Relaxed point defects in ScMgAlO4 (P2/m)

Each is one defect in a periodic cell, named by the atoms that it adds and removes. Nearby atoms may have rearranged, and its site needn't be the most stable one. Unless it was free, the lattice is the bulk crystal's, which may come from another functional.

One O vacancy (Al16Mg16O63Sc16), relaxed in HSE06:
111
Lattice="-3.7334 6.4457 -8.1978 -3.7334 -6.4457 -8.1978 -11.3231 0 0.055" pbc="T T T"
O -9.321 -0.008 -15.462
O -14.979 -0.021 -15.43
Mg -9.351 0.011 -13.504
Mg -15.083 0.08 -13.472
Al -6.404 1.611 -13.49
Al -12.176 -1.602 -13.427
Al -6.497 -1.587 -13.441
Al -12.183 1.611 -13.423
O -7.363 0.021 -13.251
O -10.407 -1.594 -13.158
O -13.059 0.001 -13.231
O -10.411 1.611 -13.181
O -16.05 -1.592 -13.122
O -12.126 -1.602 -11.365
O -6.46 -1.604 -11.394
O -12.12 1.611 -11.374
O -6.359 1.611 -11.438
O -15.145 -3.212 -11.279
O -9.486 -3.222 -11.322
O -9.47 0.01 -11.317
O -15.172 0.061 -11.312
O -15.172 3.162 -11.312
O -9.47 3.213 -11.317
Mg -13.154 -3.222 -11.053
Mg -7.496 -3.217 -11.082
Al -16.014 -1.596 -11.107
Al -10.353 -1.599 -11.137
Mg -13.169 0.008 -11.059
Mg -7.476 0.025 -11.092
Al -10.352 1.611 -11.133
Mg -13.169 3.215 -11.059
Mg -7.476 3.198 -11.092
Al -15.994 1.611 -10.899
O -10.324 -4.834 -9.264
O -4.679 -4.834 -9.312
O -10.314 -1.605 -9.276
O -4.646 -1.578 -9.301
O -10.326 1.611 -9.27
O -10.314 4.828 -9.276
O -4.646 4.801 -9.301
O -4.654 1.611 -9.183
O -13.189 -3.229 -9.101
O -7.534 -3.224 -9.13
O -13.22 0.004 -9.097
O -7.521 0.027 -9.127
O -13.22 3.218 -9.097
O -7.521 3.196 -9.127
Sc -6.566 -4.834 -8.183
Sc -15.061 -3.225 -8.18
Sc -9.394 -3.223 -8.178
Sc -12.219 -1.613 -8.185
Sc -6.561 -1.607 -8.204
Sc -9.394 0 -8.185
Sc -12.223 1.611 -8.171
Sc -9.394 3.223 -8.185
Sc -12.219 4.836 -8.185
Sc -6.561 4.83 -8.204
Sc -12.236 -4.834 -8.112
Sc -3.717 -0.015 -8.118
Sc -6.581 1.611 -8.104
Sc -3.717 3.238 -8.118
O -5.588 -3.215 -7.265
O -11.246 -3.202 -7.232
O -11.255 -0.001 -7.232
O -5.6 -0.023 -7.222
O -11.255 3.224 -7.232
O -5.6 3.246 -7.222
O -14.17 -4.834 -7.101
O -8.47 -4.834 -7.086
O -8.459 -1.609 -7.09
O -8.479 1.611 -7.073
O -8.459 4.831 -7.09
O -14.111 -1.63 -7.047
O -14.101 1.611 -7.024
O -14.111 4.853 -7.047
Mg -11.35 -3.303 -5.274
Mg -5.617 -3.234 -5.307
Mg -11.286 -0.015 -5.275
Mg -5.632 -0.013 -5.273
Mg -11.286 3.238 -5.275
Mg -5.632 3.236 -5.273
Al -8.443 -1.621 -5.229
Al -2.763 -1.635 -5.244
Al -8.437 1.611 -5.211
Al -2.761 1.611 -5.226
O -3.629 -3.244 -5.053
O -3.633 -0.013 -5.066
O -3.633 3.236 -5.066
O -9.325 -3.224 -5.033
O -6.674 -1.629 -4.96
O -9.302 -0.006 -5.029
O -6.664 1.611 -4.991
O -9.302 3.229 -5.029
O -12.316 -1.631 -4.924
O -12.309 1.611 -4.929
O -8.392 -1.621 -3.167
O -2.726 -1.619 -3.196
O -8.383 1.611 -3.193
O -2.73 1.611 -3.224
O -11.411 -0.01 -3.082
O -5.752 -0.001 -3.124
Al -12.281 -1.627 -2.909
Al -6.62 -1.623 -2.939
Mg -9.42 -0.001 -2.855
Mg -3.763 -0.006 -2.884
Al -12.279 1.611 -2.915
Al -6.62 1.611 -2.917
O -9.455 0.006 -0.903
O -3.8 0.002 -0.933
Sc -11.327 0.003 0.017
Sc -5.66 0 0.02
